Relaxed structures: Ti4Co

In Ti4Co, one Co atom in 5 was replaced by Fe or Ir. All runs used one cell of 25 atoms, in which the atoms and the lattice relaxed.

Ti4Co (I4/m), relaxed in HSE06:
{"group": "I4/m", "cell": {"a": 7.087, "c": 3.034}, "sites": [["Co", "2a", 0, 0, 0], ["Ti", "8h", 0.0873, 0.7231, 0.5]]}

Ti4Co (I4/m), relaxed in HSEsol:
{"group": "I4/m", "cell": {"a": 7.012, "c": 3.011}, "sites": [["Co", "2a", 0, 0, 0], ["Ti", "8h", 0.0874, 0.7228, 0.5]]}

Fe substituting for Co in Ti4Co (I4/m), 1 in 5, relaxed in r2SCAN:
{"group": "I4/m", "cell": {"a": 7.093, "c": 15.209}, "sites": [["Co", "4e", 0, 0, 0.2001], ["Co", "4e", 0, 0, 0.3977], ["Fe", "2a", 0, 0, 0], ["Ti", "8h", 0.0875, 0.277, 0.5], ["Ti", "16i", 0.0873, 0.279, 0.2999], ["Ti", "16i", 0.0873, 0.2774, 0.0989]]}

Fe substituting for Co in Ti4Co (I4/m), 1 in 5, relaxed in PBEsol:
{"group": "I4/m", "cell": {"a": 7.022, "c": 15.055}, "sites": [["Co", "4e", 0, 0, 0.2005], ["Co", "4e", 0, 0, 0.3981], ["Fe", "2a", 0, 0, 0], ["Ti", "8h", 0.0878, 0.2792, 0.5], ["Ti", "16i", 0.0876, 0.2809, 0.3], ["Ti", "16i", 0.0877, 0.2786, 0.099]]}

Fe substituting for Co in Ti4Co (I4/m), 1 in 5, relaxed in HSE06:
{"group": "I4/m", "cell": {"a": 7.108, "c": 15.095}, "sites": [["Co", "4e", 0, 0, 0.2002], ["Co", "4e", 0, 0, 0.3963], ["Fe", "2a", 0, 0, 0], ["Ti", "8h", 0.0875, 0.2753, 0.5], ["Ti", "16i", 0.087, 0.2772, 0.2999], ["Ti", "16i", 0.0873, 0.2762, 0.0986]]}

Fe substituting for Co in Ti4Co (I4/m), 1 in 5, relaxed in HSEsol:
{"group": "I4/m", "cell": {"a": 7.03, "c": 14.999}, "sites": [["Co", "4e", 0, 0, 0.1997], ["Co", "4e", 0, 0, 0.3944], ["Fe", "2a", 0, 0, 0], ["Ti", "8h", 0.0875, 0.274, 0.5], ["Ti", "16i", 0.087, 0.2773, 0.2998], ["Ti", "16i", 0.0871, 0.2771, 0.0984]]}

Ir substituting for Co in Ti4Co (I4/m), 1 in 5, relaxed in r2SCAN:
{"group": "I4/m", "cell": {"a": 7.101, "c": 15.326}, "sites": [["Co", "4e", 0, 0, 0.197], ["Co", "4e", 0, 0, 0.3989], ["Ir", "2a", 0, 0, 0], ["Ti", "8h", 0.0906, 0.2746, 0.5], ["Ti", "16i", 0.0878, 0.2757, 0.2984], ["Ti", "16i", 0.088, 0.2884, 0.101]]}

Ir substituting for Co in Ti4Co (I4/m), 1 in 5, relaxed in PBEsol:
{"group": "I4/m", "cell": {"a": 7.032, "c": 15.169}, "sites": [["Co", "4e", 0, 0, 0.1963], ["Co", "4e", 0, 0, 0.3996], ["Ir", "2a", 0, 0, 0], ["Ti", "8h", 0.0917, 0.2767, 0.5], ["Ti", "16i", 0.0882, 0.2901, 0.1012], ["Ti", "16i", 0.0884, 0.2771, 0.2985]]}

Ir substituting for Co in Ti4Co (I4/m), 1 in 5, relaxed in HSE06:
{"group": "I4/m", "cell": {"a": 7.104, "c": 15.246}, "sites": [["Co", "4e", 0, 0, 0.1966], ["Co", "4e", 0, 0, 0.3976], ["Ir", "2a", 0, 0, 0], ["Ti", "8h", 0.0905, 0.2709, 0.5], ["Ti", "16i", 0.087, 0.2737, 0.2976], ["Ti", "16i", 0.0877, 0.2885, 0.1007]]}

Ir substituting for Co in Ti4Co (I4/m), 1 in 5, relaxed in HSEsol:
{"group": "I4/m", "cell": {"a": 7.034, "c": 15.125}, "sites": [["Co", "4e", 0, 0, 0.1963], ["Co", "4e", 0, 0, 0.397], ["Ir", "2a", 0, 0, 0], ["Ti", "8h", 0.0909, 0.2707, 0.5], ["Ti", "16i", 0.0871, 0.2737, 0.2975], ["Ti", "16i", 0.0879, 0.2895, 0.1007]]}
